Relaxed point defects in TaNbO4 (I41/a)

Each is one defect in a periodic cell, named by the atoms that it adds and removes. Nearby atoms may have rearranged, and its site needn't be the most stable one. Unless it was free, the lattice is the bulk crystal's, which may come from another functional.

One interstitial Ta atom (Nb16O64Ta17, charge +3), relaxed in r2SCAN:
97
Lattice="-6.8409 -6.8409 -3.0058 -6.8409 6.8409 -3.0058 0 0 -12.0232" pbc="T T T"
O -11.966 0.137 -16.403
Nb -8.647 -2.055 -15.01
O -10.572 -1.764 -15.014
O -7.039 1.689 -14.952
O -10.059 1.6 -14.904
O -6.641 5.061 -14.881
Nb -8.478 -4.975 -13.729
Ta -8.518 1.578 -13.667
Nb -5.054 -1.596 -13.634
Ta -5.096 5.017 -13.642
O -8.544 -0.394 -13.469
O -5.134 0.368 -13.48
O -8.552 3.659 -13.545
O -5.055 -3.584 -13.419
Nb -11.985 -1.658 -13.374
O -12.134 0.45 -13.439
O -5.111 3.054 -13.449
O -8.5 -3.02 -13.261
Ta -8.414 5.181 -12.331
Ta -5.212 -5.127 -12.194
Nb -1.829 -1.696 -12.173
O -9.89 1.748 -12.103
O -7.175 1.679 -12.098
O -3.248 1.672 -12.095
O -7.149 -5.114 -11.972
O -10.483 -1.699 -11.953
O -6.473 -1.628 -11.961
O -6.469 5.079 -12.023
O -3.753 -1.599 -11.901
Ta -5.228 1.703 -11.949
Ta -8.407 -1.605 -11.817
O -8.597 3.787 -10.843
O -5.048 -3.662 -10.74
O -8.588 -3.12 -10.563
O -1.563 -0.19 -10.6
O -12.155 0.462 -10.581
O -8.596 -0.202 -10.507
O -5.12 0.357 -10.512
O -5.065 3.02 -10.509
Ta -8.523 -5.145 -10.439
Ta -5.104 -1.731 -10.319
Nb -8.549 1.847 -10.347
O -6.711 -1.638 -9.154
O -6.992 -4.727 -9.084
O -10.663 -1.606 -9.083
O -3.011 1.649 -9.052
O -6.966 1.712 -9.05
Nb -8.785 4.663 -9.081
Nb -4.9 -4.604 -8.993
O -3.509 -1.51 -9.026
O -10.163 1.618 -9.034
O -6.681 4.695 -8.974
Ta -6.827 6.823 -9.036
Nb -8.7 -1.693 -8.907
Nb -4.98 1.666 -8.862
Nb -5.151 -1.776 -7.707
Ta -8.549 1.835 -7.742
Ta -5.162 5.161 -7.621
O -8.613 -3.2 -7.458
O -1.503 -0.431 -7.504
O -8.541 -0.152 -7.513
O -12.014 0.252 -7.5
O -5.114 0.284 -7.453
O -5.08 3.105 -7.5
Nb -11.968 -1.709 -7.314
O -8.616 3.745 -7.306
O -5.123 -3.723 -7.236
Ta -8.419 -1.666 -6.234
O -3.225 1.665 -6.154
O -9.897 1.661 -6.129
O -7.172 1.702 -6.121
O -7.203 -5.13 -6.039
O -3.814 -1.756 -5.966
O -6.503 -1.709 -5.962
O -6.502 5.152 -6.042
O -10.417 -1.686 -5.904
Ta -5.25 1.682 -5.902
Ta -5.267 -5.194 -5.832
Nb -11.842 1.689 -5.821
Ta -8.445 5.132 -5.807
O -8.534 -3.059 -4.724
Nb -1.719 1.617 -4.661
O -5.113 3.2 -4.663
O -1.531 -0.468 -4.609
O -5.173 0.203 -4.576
O -8.542 3.585 -4.563
O -5.115 -3.733 -4.534
O -8.52 -0.417 -4.494
Nb -8.576 1.516 -4.453
Ta -5.154 -1.766 -4.361
Ta -8.544 -4.989 -4.339
O -6.936 -5.085 -3.187
O -3.582 -1.597 -3.161
Nb -5.008 1.729 -3.15
O -6.626 -1.735 -2.998
O -3.084 1.662 -2.955
O -1.636 -0.154 -1.552

One interstitial Ta atom (Nb16O64Ta17, charge +5), loosely relaxed in r2SCAN:
97
Lattice="-6.8409 -6.8409 -3.0058 -6.8409 6.8409 -3.0058 0 0 -12.0232" pbc="T T T"
O -12.11 0.122 -16.453
O -10.528 -1.635 -15.292
O -7.202 -5.195 -15.052
O -6.946 1.877 -15.053
Nb -8.695 4.966 -15.062
O -10.063 1.654 -14.9
Nb -8.574 -1.635 -14.85
Ta -5.131 4.989 -13.761
Ta -8.476 1.853 -13.73
O -5.155 -3.613 -13.557
O -8.496 -3.277 -13.569
Nb -11.427 -1.475 -13.551
Nb -5.37 -1.557 -13.472
O -11.933 0.361 -13.527
O -5.119 0.401 -13.517
O -8.3 -0.064 -13.403
O -5.023 3.059 -13.362
O -8.566 3.791 -13.364
O -9.913 1.684 -12.262
Ta -5.144 -5.133 -12.206
Ta -8.602 -1.695 -12.211
O -3.849 -1.75 -12.07
O -3.031 1.633 -12.045
O -7.163 1.925 -11.952
O -7.102 -5.141 -11.924
O -6.548 -1.719 -11.931
Ta -5.104 1.682 -11.857
O -6.386 4.929 -11.932
Ta -8.46 5.162 -11.86
O -10.557 -1.681 -11.784
Nb -11.857 1.752 -11.84
O -5.104 -3.771 -10.613
O -8.575 -3.07 -10.629
O -8.62 -0.363 -10.56
O -5.114 0.16 -10.593
O -4.699 3.239 -10.579
O -8.943 3.593 -10.59
Ta -8.544 -4.974 -10.46
O -1.675 -0.401 -10.521
O -12.143 0.105 -10.54
Nb -9.079 1.49 -10.494
Ta -6.823 3.41 -10.47
Ta -5.111 -1.87 -10.356
Nb -1.721 1.582 -10.339
O -6.658 -1.743 -9.173
Nb -5.212 1.691 -9.151
Nb -8.475 5.14 -9.16
O -7.048 -5.073 -9.073
O -10.571 -1.746 -9.085
O -3.625 -1.624 -9.052
Ta -11.977 1.613 -9.149
O -7.381 1.898 -9.062
O -6.328 4.934 -9.075
O -3.148 1.653 -8.953
Nb -8.594 -1.761 -8.847
O -10.023 1.628 -8.732
Nb -8.495 -5.145 -7.682
Nb -5.167 -1.713 -7.66
O -1.651 -0.173 -7.554
O -12.028 0.243 -7.569
O -8.456 -0.167 -7.515
O -5.28 0.309 -7.494
O -5.167 3.024 -7.508
O -8.606 3.79 -7.509
O -5.248 -3.605 -7.258
O -8.494 -3.207 -7.277
Ta -8.566 1.845 -7.329
Ta -5.222 4.997 -7.325
Ta -8.457 -1.621 -6.085
O -3.167 1.639 -6.057
O -10.015 1.673 -6.058
O -3.729 -1.635 -5.983
Ta -5.152 1.568 -5.978
O -7.128 1.749 -6.009
O -6.657 5.056 -6.006
O -7.168 -5.196 -5.942
O -10.414 -1.66 -5.935
O -6.495 -1.622 -5.89
Nb -12.011 1.638 -5.885
O -5.051 3.109 -4.781
O -8.703 3.712 -4.766
Ta -5.046 -1.847 -4.596
Ta -8.51 -4.99 -4.479
O -5.158 -3.764 -4.52
O -8.482 -3.072 -4.5
O -8.489 -0.25 -4.536
O -1.644 -0.305 -4.465
O -5.102 0.322 -4.496
Nb -8.569 1.728 -4.358
Nb -5.145 5.101 -4.37
O -6.454 -1.661 -3.084
Nb -4.993 1.913 -3.055
O -3.819 -1.637 -3.038
O -3.003 1.721 -2.955
O -6.721 4.992 -2.989
Ta -1.82 -1.586 -2.938
O -1.76 -0.299 -1.506

One interstitial Ta atom (Nb16O64Ta17, charge -1), loosely relaxed in r2SCAN:
97
Lattice="-6.8409 -6.8409 -3.0058 -6.8409 6.8409 -3.0058 0 0 -12.0232" pbc="T T T"
Ta -11.987 -1.55 -16.68
O -12.013 0.404 -16.49
O -10.631 -1.667 -15.137
Nb -8.673 4.806 -15.112
O -10.136 1.63 -15.003
Nb -8.686 -1.691 -14.902
O -6.971 1.777 -14.909
Nb -5.134 -1.873 -13.728
Ta -8.565 1.871 -13.742
O -5.171 0.185 -13.587
O -5.099 3.205 -13.557
O -8.54 -3.237 -13.483
O -8.467 -0.137 -13.52
O -11.983 0.173 -13.469
O -8.561 3.794 -13.339
O -5.16 -3.817 -13.238
Ta -8.418 -1.685 -12.254
Ta -5.25 1.686 -12.341
O -3.246 1.56 -12.07
O -9.881 1.658 -12.106
O -7.169 1.74 -12.068
O -6.496 5.155 -12.064
O -7.187 -5.172 -11.99
O -6.479 -1.705 -11.985
O -3.758 -1.731 -11.968
O -10.338 -1.558 -11.887
Nb -11.821 1.669 -11.926
Ta -8.439 5.181 -11.853
Ta -5.261 -5.217 -11.76
O -5.037 3.062 -10.859
O -8.571 -3.102 -10.756
Nb -1.698 1.524 -10.677
O -8.597 3.679 -10.592
O -5.108 -3.707 -10.513
O -8.345 -0.487 -10.462
O -1.701 -0.425 -10.529
O -12.013 0.156 -10.488
O -5.313 0.459 -10.519
Ta -5.143 -1.668 -10.385
Nb -8.536 1.624 -10.397
Ta -8.564 -5.007 -10.321
Nb -5.073 4.989 -10.346
O -6.998 -5.13 -9.096
O -6.699 -2.132 -9.052
O -10.643 -1.729 -9.063
O -3.61 -1.613 -9.099
Nb -4.92 2.182 -9.084
Nb -8.763 -2.179 -8.974
Ta -6.841 0.001 -9.029
O -10.074 1.616 -8.957
O -3.041 1.73 -8.997
O -6.985 2.135 -9.006
O -6.683 5.132 -8.969
Nb -8.606 -4.985 -7.713
Nb -5.147 -1.621 -7.661
Ta -8.54 1.671 -7.672
Ta -5.119 5.009 -7.736
O -1.674 -0.155 -7.568
O -5.336 0.49 -7.595
O -5.088 -3.674 -7.465
O -8.371 -0.457 -7.539
O -11.982 0.426 -7.528
O -8.573 3.709 -7.544
Nb -11.986 -1.521 -7.381
O -5.114 3.104 -7.302
O -8.647 -3.058 -7.198
Ta -8.422 5.22 -6.296
Ta -5.244 -5.178 -6.204
O -3.344 1.564 -6.166
Nb -1.862 -1.666 -6.125
O -9.926 1.735 -6.089
O -7.205 1.707 -6.073
O -6.497 5.173 -6.068
O -7.187 -5.15 -5.991
O -6.514 -1.736 -5.989
O -3.803 -1.654 -5.953
O -10.438 -1.558 -5.988
Ta -5.266 1.688 -5.804
Ta -8.434 -1.683 -5.716
O -8.522 3.82 -4.818
O -5.122 -3.79 -4.717
O -1.695 -0.168 -4.588
O -5.141 3.239 -4.574
O -8.585 -3.202 -4.501
O -8.513 -0.182 -4.471
O -5.214 0.14 -4.538
Ta -5.119 -1.868 -4.315
Nb -8.55 1.876 -4.33
Nb -4.998 1.694 -3.154
O -7.011 -5.106 -3.102
O -6.713 -1.773 -3.149
O -3.547 -1.628 -3.055
Nb -5.011 -4.803 -2.943
O -3.052 1.67 -2.922
O -6.672 5.109 -2.934
O -1.671 -0.402 -1.567
Ta -1.696 1.553 -1.378

One interstitial Nb atom (Nb17O64Ta16, charge +1), relaxed in r2SCAN:
97
Lattice="-6.8409 -6.8409 -3.0058 -6.8409 6.8409 -3.0058 0 0 -12.0232" pbc="T T T"
O -11.992 0.138 -16.484
O -10.567 -1.732 -15.051
Nb -8.654 -2.044 -15.003
O -7.049 1.71 -15.029
O -10.049 1.573 -14.867
O -6.7 5.063 -14.911
Nb -8.531 -4.969 -13.73
Ta -8.487 1.574 -13.657
Ta -5.108 4.982 -13.713
Nb -5.051 -1.519 -13.589
O -5.146 0.413 -13.555
O -5.061 -3.58 -13.468
O -8.526 -0.397 -13.462
O -12.095 0.464 -13.472
O -8.54 3.642 -13.548
Nb -11.988 -1.609 -13.393
O -8.532 -3.016 -13.255
O -5.165 3.051 -13.322
Ta -8.415 5.179 -12.345
Ta -5.181 -5.14 -12.234
Nb -1.842 -1.696 -12.184
O -3.286 1.638 -12.125
O -9.851 1.743 -12.084
O -7.17 1.659 -12.081
O -7.134 -5.124 -12.009
O -6.49 -1.681 -11.969
Nb -13.672 0.001 -12.026
O -6.483 5.147 -12.046
O -10.489 -1.656 -11.948
O -3.783 -1.657 -11.888
Ta -8.42 -1.623 -11.788
Ta -5.222 1.653 -11.808
O -8.541 3.794 -10.841
O -5.047 -3.754 -10.732
O -8.598 -3.136 -10.559
Ta -12.016 -1.661 -10.61
O -1.644 -0.181 -10.602
O -5.08 3.192 -10.59
O -8.555 -0.193 -10.486
O -5.153 0.151 -10.514
O -12.111 0.433 -10.511
Ta -8.486 -5.177 -10.435
Ta -5.114 -1.844 -10.298
Nb -8.518 1.859 -10.339
O -6.999 -4.688 -9.074
O -6.714 -1.724 -9.128
O -10.662 -1.644 -9.078
Nb -4.96 1.692 -9.13
Nb -8.772 4.684 -9.085
Nb -4.89 -4.682 -8.953
O -3.514 -1.611 -9.027
O -10.147 1.613 -9.012
O -2.999 1.647 -8.961
O -6.661 4.691 -8.966
Nb -8.701 -1.69 -8.908
O -6.947 1.727 -8.911
Nb -5.144 -1.857 -7.699
Ta -8.547 1.846 -7.74
O -5.106 0.195 -7.553
O -1.551 -0.43 -7.529
O -8.508 -0.149 -7.525
O -5.064 3.139 -7.48
O -8.582 -3.189 -7.449
O -12.018 0.183 -7.436
O -8.614 3.756 -7.306
O -5.12 -3.791 -7.198
Ta -5.241 1.626 -6.251
Ta -8.44 -1.651 -6.23
O -9.879 1.659 -6.15
O -7.171 1.684 -6.07
O -3.173 1.659 -6.091
O -7.178 -5.145 -5.992
O -6.492 -1.657 -5.958
O -3.811 -1.741 -5.955
O -6.528 5.126 -6.03
O -10.376 -1.635 -5.914
Nb -11.82 1.698 -5.854
Ta -8.481 5.142 -5.805
Ta -5.246 -5.176 -5.693
O -5.129 3.018 -4.784
O -8.497 -3.049 -4.717
O -1.566 -0.462 -4.567
O -5.136 0.4 -4.577
Nb -1.673 1.611 -4.646
O -8.601 3.582 -4.57
O -5.122 -3.639 -4.49
O -8.516 -0.411 -4.483
Ta -5.175 -1.57 -4.382
Nb -8.61 1.521 -4.449
Ta -8.554 -4.98 -4.325
Nb -5.131 4.972 -4.309
O -3.612 -1.571 -3.172
O -6.962 -5.061 -3.128
O -6.612 -1.708 -3.009
O -3.095 1.734 -2.987
Nb -5.007 2.047 -3.036
O -1.669 -0.135 -1.555

One interstitial Nb atom (Nb17O64Ta16, charge +3), loosely relaxed in r2SCAN:
97
Lattice="-6.8409 -6.8409 -3.0058 -6.8409 6.8409 -3.0058 0 0 -12.0232" pbc="T T T"
O -11.961 0.136 -16.408
Nb -8.651 -2.048 -15.01
O -10.577 -1.768 -15.012
O -10.052 1.612 -14.917
O -7.033 1.681 -14.94
O -6.642 5.066 -14.886
Nb -8.477 -4.976 -13.728
Ta -8.521 1.583 -13.664
Nb -5.055 -1.595 -13.635
Ta -5.099 5.013 -13.642
O -8.556 -0.393 -13.467
O -12.092 0.45 -13.465
O -5.126 0.367 -13.481
O -8.547 3.658 -13.546
O -5.056 -3.585 -13.426
Nb -11.987 -1.635 -13.382
O -5.114 3.052 -13.448
O -8.501 -3.019 -13.269
Ta -8.423 5.184 -12.322
Ta -5.208 -5.13 -12.199
Nb -1.836 -1.696 -12.169
O -7.174 1.677 -12.093
O -3.245 1.676 -12.094
O -9.891 1.761 -12.103
O -7.147 -5.116 -11.971
O -10.501 -1.71 -11.952
O -6.478 -1.63 -11.959
O -6.47 5.085 -12.022
O -3.764 -1.605 -11.894
Ta -5.225 1.699 -11.943
Ta -8.419 -1.606 -11.82
O -8.583 3.791 -10.83
O -5.055 -3.67 -10.738
O -8.598 -3.121 -10.568
Ta -12.011 -1.66 -10.616
O -1.569 -0.191 -10.599
O -12.115 0.457 -10.558
O -8.609 -0.201 -10.51
O -5.118 0.353 -10.51
O -5.063 3.023 -10.51
Ta -8.519 -5.156 -10.441
Ta -5.112 -1.738 -10.309
Nb -8.556 1.849 -10.343
O -6.722 -1.635 -9.156
O -7.014 -4.701 -9.086
O -10.668 -1.611 -9.084
O -6.961 1.711 -9.055
O -3.008 1.656 -9.052
Nb -8.775 4.686 -9.081
Nb -4.911 -4.623 -8.988
O -3.516 -1.53 -9.033
O -10.159 1.638 -9.026
O -6.653 4.673 -8.975
Nb -6.831 6.824 -9.036
Nb -8.705 -1.693 -8.906
Nb -4.975 1.677 -8.862
Nb -5.154 -1.78 -7.715
Ta -8.545 1.839 -7.748
O -8.619 -3.205 -7.459
O -1.544 -0.422 -7.533
O -8.549 -0.148 -7.515
O -12.006 0.248 -7.502
O -5.104 0.283 -7.458
O -5.073 3.111 -7.494
Nb -11.967 -1.713 -7.312
O -8.604 3.751 -7.309
O -5.136 -3.726 -7.241
Ta -8.424 -1.666 -6.242
O -9.891 1.667 -6.127
O -7.166 1.7 -6.129
O -3.215 1.675 -6.147
O -7.201 -5.137 -6.04
O -3.815 -1.766 -5.971
O -6.501 -1.704 -5.964
O -6.506 5.156 -6.038
O -10.417 -1.69 -5.9
Ta -5.244 1.682 -5.909
Ta -5.258 -5.193 -5.832
Nb -11.84 1.686 -5.825
Ta -8.454 5.134 -5.802
O -8.528 -3.056 -4.725
Nb -1.714 1.604 -4.658
O -5.111 3.198 -4.666
O -1.572 -0.465 -4.58
O -5.158 0.205 -4.576
O -8.532 3.583 -4.558
O -5.118 -3.73 -4.53
O -8.517 -0.419 -4.494
Nb -8.563 1.514 -4.455
Ta -5.157 -1.765 -4.36
Ta -8.543 -4.988 -4.34
O -6.935 -5.09 -3.19
O -3.587 -1.614 -3.16
Nb -5.009 1.733 -3.151
O -6.63 -1.73 -2.997
O -3.082 1.668 -2.956
O -1.641 -0.153 -1.547

One interstitial Nb atom (Nb17O64Ta16, charge +5), loosely relaxed in r2SCAN:
97
Lattice="-6.8409 -6.8409 -3.0058 -6.8409 6.8409 -3.0058 0 0 -12.0232" pbc="T T T"
O -12.071 0.11 -16.412
O -10.534 -1.673 -15.272
O -10.071 1.681 -14.95
O -6.963 1.844 -15.004
Nb -8.581 -1.679 -14.842
Ta -8.518 1.84 -13.733
Ta -5.137 4.996 -13.744
O -5.153 -3.61 -13.552
Nb -5.389 -1.579 -13.478
Nb -11.451 -1.509 -13.536
O -11.937 0.344 -13.54
O -5.151 0.375 -13.533
O -8.468 -3.307 -13.412
O -8.373 -0.084 -13.415
O -5.066 3.059 -13.408
O -8.588 3.781 -13.395
O -9.972 1.689 -12.259
Ta -5.187 -5.134 -12.195
Ta -8.605 -1.706 -12.203
Nb -1.86 -1.835 -12.098
O -3.85 -1.734 -12.06
O -3.164 1.622 -12.103
O -7.256 1.865 -11.97
O -6.394 4.958 -11.952
O -7.142 -5.175 -11.932
O -6.558 -1.705 -11.921
Ta -5.215 1.692 -11.892
Ta -8.447 5.134 -11.874
O -10.562 -1.702 -11.78
Nb -11.924 1.726 -11.844
Ta -8.631 -5.011 -10.702
O -5.149 -3.76 -10.593
O -8.59 -3.104 -10.559
O -8.639 -0.356 -10.552
O -5.138 0.182 -10.614
Nb -1.659 1.568 -10.65
O -4.701 3.2 -10.586
O -8.992 3.613 -10.566
O -1.636 -0.406 -10.455
O -12.139 0.087 -10.541
Nb -9.093 1.496 -10.504
Nb -6.847 3.4 -10.468
Ta -5.111 -1.849 -10.366
O -7.178 -5.112 -9.166
O -6.646 -1.702 -9.172
Ta -11.96 1.646 -9.178
Nb -5.231 1.693 -9.162
O -10.571 -1.727 -9.075
O -3.635 -1.633 -9.064
Nb -8.47 5.106 -9.147
O -3.148 1.614 -9.041
O -7.374 1.831 -9.042
O -6.339 4.959 -9.046
Nb -8.592 -1.732 -8.83
O -9.998 1.656 -8.748
Nb -5.168 -1.65 -7.655
Nb -8.318 -5.225 -7.6
O -11.996 0.265 -7.611
O -8.465 -0.161 -7.498
O -1.7 -0.221 -7.516
O -5.201 0.346 -7.472
O -5.111 3.016 -7.522
O -8.59 3.772 -7.493
O -8.485 -3.251 -7.35
Nb -11.988 -1.676 -7.378
O -5.236 -3.568 -7.32
Ta -8.516 1.821 -7.293
Ta -5.22 4.989 -7.309
Ta -8.463 -1.673 -6.122
O -9.987 1.648 -6.053
O -7.169 -5.199 -5.958
O -3.722 -1.648 -5.98
O -7.043 1.745 -6.009
O -3.009 1.671 -6.032
O -6.656 5.042 -5.995
O -10.426 -1.693 -5.933
O -6.502 -1.646 -5.894
Nb -11.981 1.627 -5.855
Ta -5.031 1.626 -5.927
O -5.034 3.175 -4.759
O -8.675 3.636 -4.741
Ta -5.046 -1.864 -4.606
O -5.127 -3.778 -4.538
O -8.512 -3.087 -4.523
O -8.491 -0.303 -4.53
O -5.09 0.269 -4.512
Ta -8.588 -5.003 -4.443
O -1.645 -0.356 -4.446
Nb -8.533 1.649 -4.373
O -7.092 -5.201 -3.218
O -6.471 -1.695 -3.091
Nb -4.979 1.83 -3.103
O -3.826 -1.67 -3.025
O -2.992 1.697 -3.048
O -6.713 5.015 -2.972
Ta -1.837 -1.655 -2.895
O -1.767 -0.273 -1.523

One interstitial Nb atom (Nb17O64Ta16, charge -1), loosely relaxed in r2SCAN:
97
Lattice="-6.8409 -6.8409 -3.0058 -6.8409 6.8409 -3.0058 0 0 -12.0232" pbc="T T T"
Ta -11.993 -1.551 -16.678
O -12.009 0.404 -16.488
O -10.638 -1.671 -15.132
Nb -8.672 4.805 -15.114
O -10.134 1.631 -15.003
Nb -8.691 -1.694 -14.907
O -6.969 1.773 -14.907
Nb -5.137 -1.875 -13.73
Ta -8.562 1.871 -13.742
O -5.168 0.183 -13.591
O -5.102 3.206 -13.557
O -8.538 -3.237 -13.488
O -8.476 -0.139 -13.523
O -11.983 0.168 -13.468
O -8.563 3.793 -13.34
O -5.164 -3.819 -13.239
Ta -8.424 -1.685 -12.257
Ta -5.242 1.681 -12.342
O -3.24 1.569 -12.077
O -9.874 1.656 -12.099
O -7.166 1.731 -12.068
O -6.505 5.154 -12.064
O -7.186 -5.172 -11.989
O -6.482 -1.7 -11.984
O -3.762 -1.735 -11.97
O -10.347 -1.586 -11.903
Nb -11.819 1.671 -11.933
Ta -8.448 5.18 -11.853
Ta -5.258 -5.218 -11.759
O -5.042 3.054 -10.857
O -8.559 -3.094 -10.753
Nb -1.698 1.525 -10.676
O -8.607 3.673 -10.594
O -5.098 -3.703 -10.518
O -8.393 -0.481 -10.486
O -1.714 -0.425 -10.527
O -11.997 0.157 -10.49
O -5.267 0.452 -10.543
Ta -5.146 -1.658 -10.396
Nb -8.524 1.613 -10.406
Ta -8.562 -5.001 -10.322
Nb -5.089 4.982 -10.344
O -6.992 -5.13 -9.097
O -6.674 -2.15 -9.056
O -10.641 -1.739 -9.065
O -3.622 -1.622 -9.095
Nb -4.93 2.164 -9.084
Nb -8.753 -2.161 -8.974
Nb -6.842 0.001 -9.028
O -10.06 1.624 -8.962
O -3.042 1.743 -8.991
O -7.009 2.153 -9
O -6.693 5.133 -8.955
Nb -8.597 -4.98 -7.712
Nb -5.158 -1.611 -7.651
Ta -8.537 1.661 -7.66
Ta -5.122 5.004 -7.736
O -1.683 -0.153 -7.569
O -5.291 0.483 -7.571
O -5.075 -3.672 -7.464
O -8.416 -0.449 -7.513
O -11.97 0.428 -7.531
O -8.587 3.706 -7.539
Nb -11.986 -1.522 -7.381
O -5.123 3.098 -7.304
O -8.64 -3.052 -7.201
Ta -8.425 5.221 -6.299
Ta -5.235 -5.178 -6.205
O -3.336 1.586 -6.157
Nb -1.864 -1.668 -6.129
O -9.922 1.737 -6.086
O -7.202 1.703 -6.072
O -6.498 5.176 -6.069
O -7.178 -5.153 -5.994
O -6.517 -1.729 -5.989
O -3.808 -1.655 -5.957
O -10.443 -1.567 -5.981
Ta -5.259 1.688 -5.801
Ta -8.442 -1.678 -5.716
O -8.52 3.821 -4.82
O -5.121 -3.79 -4.719
O -1.704 -0.167 -4.589
O -5.146 3.24 -4.57
O -8.581 -3.204 -4.501
O -8.516 -0.18 -4.467
O -5.208 0.141 -4.535
Ta -5.121 -1.868 -4.315
Nb -8.547 1.878 -4.327
O -6.715 -1.771 -3.151
Nb -4.992 1.696 -3.151
O -7.008 -5.113 -3.099
O -3.55 -1.627 -3.053
Nb -5.011 -4.802 -2.944
O -3.046 1.675 -2.924
O -6.676 5.115 -2.934
O -1.675 -0.402 -1.569
Ta -1.69 1.554 -1.379

One interstitial O atom (Nb16O65Ta16, charge +2), loosely relaxed in r2SCAN:
97
Lattice="-6.8409 -6.8409 -3.0058 -6.8409 6.8409 -3.0058 0 0 -12.0232" pbc="T T T"
O -11.894 0.454 -16.44
O -7.107 -5.027 -15.059
O -10.683 -1.66 -15.14
O -10.036 1.776 -15.002
Nb -8.691 -1.767 -14.861
O -6.993 1.749 -14.898
Nb -5.129 -1.879 -13.739
Ta -8.528 1.761 -13.679
O -5.126 0.215 -13.559
O -8.522 -3.356 -13.514
O -11.919 0.207 -13.507
O -5.146 3.216 -13.528
O -8.526 3.802 -13.543
O -8.489 -0.202 -13.421
Ta -5.427 5.364 -13.423
O -5.184 -3.828 -13.284
Ta -5.206 1.705 -12.3
Ta -8.354 -1.8 -12.194
O -3.705 -1.803 -12.173
O -9.875 1.741 -12.124
O -3.114 1.673 -12.113
O -7.142 1.778 -12.072
O -7.16 -5.166 -11.979
O -10.307 -1.756 -11.925
O -6.38 -1.689 -11.92
Nb -1.648 -1.443 -11.949
Nb -11.82 1.726 -11.913
O -6.534 4.874 -11.837
Ta -5.209 -5.118 -11.731
O -4.955 3 -10.779
Ta -4.819 -1.476 -10.57
O -8.467 -0.348 -10.594
O -5.183 0.444 -10.613
O -8.648 3.659 -10.626
O -5.075 -3.598 -10.516
O -8.45 -3.102 -10.506
O -11.988 0.151 -10.54
Nb -1.688 1.271 -10.542
Ta -8.548 -5.026 -10.371
O -2.811 -0.533 -10.417
O -0.573 -0.517 -10.4
Nb -8.544 1.565 -10.417
Nb -5.07 4.959 -10.329
O -7 -5.179 -9.158
O -10.523 -1.663 -9.238
O -6.427 -1.586 -9.139
Nb -5.005 2.032 -9.05
O -10.077 1.727 -8.953
O -3.058 1.722 -8.989
O -7.006 1.817 -9.006
O -6.704 5.119 -8.994
Ta -1.75 -1.722 -8.947
O -3.886 -1.844 -8.831
Nb -8.543 -1.698 -8.831
Ta -5.088 4.972 -7.765
O -1.717 -0.2 -7.716
Ta -8.532 1.778 -7.703
Nb -11.612 -1.56 -7.556
O -11.884 0.394 -7.514
O -5.207 0.401 -7.481
O -8.512 3.762 -7.513
O -5.298 -3.637 -7.447
O -8.53 -3.317 -7.415
Nb -5.418 -1.546 -7.445
O -8.532 -0.104 -7.34
O -5.088 3.048 -7.32
Ta -5.216 -5.185 -6.23
Ta -8.641 -1.741 -6.16
Nb -1.849 -1.65 -6.159
O -3.244 1.658 -6.105
O -7.172 1.824 -6.068
O -7.158 -5.241 -5.953
O -3.842 -1.692 -6.023
O -9.902 1.914 -6.031
Ta -8.343 5.009 -5.998
O -6.378 5.118 -6.033
O -6.606 -1.705 -5.861
O -10.652 -1.626 -5.798
Ta -5.243 1.683 -5.792
O -5.177 -3.808 -4.715
Nb -1.683 1.564 -4.686
O -8.615 -3.171 -4.581
O -8.593 -0.283 -4.577
O -4.977 3.241 -4.575
O -5.13 0.146 -4.521
Ta -8.51 -5.105 -4.444
O -1.677 -0.392 -4.402
Nb -8.497 1.607 -4.392
O -8.427 3.843 -4.438
Ta -5.142 -1.876 -4.293
O -3.522 -1.777 -3.061
O -6.735 -1.729 -3.132
Nb -4.994 1.722 -3.13
O -6.348 5.111 -3.135
Nb -5.011 -4.847 -2.975
O -3.03 1.626 -2.937
O -1.631 -0.343 -1.634
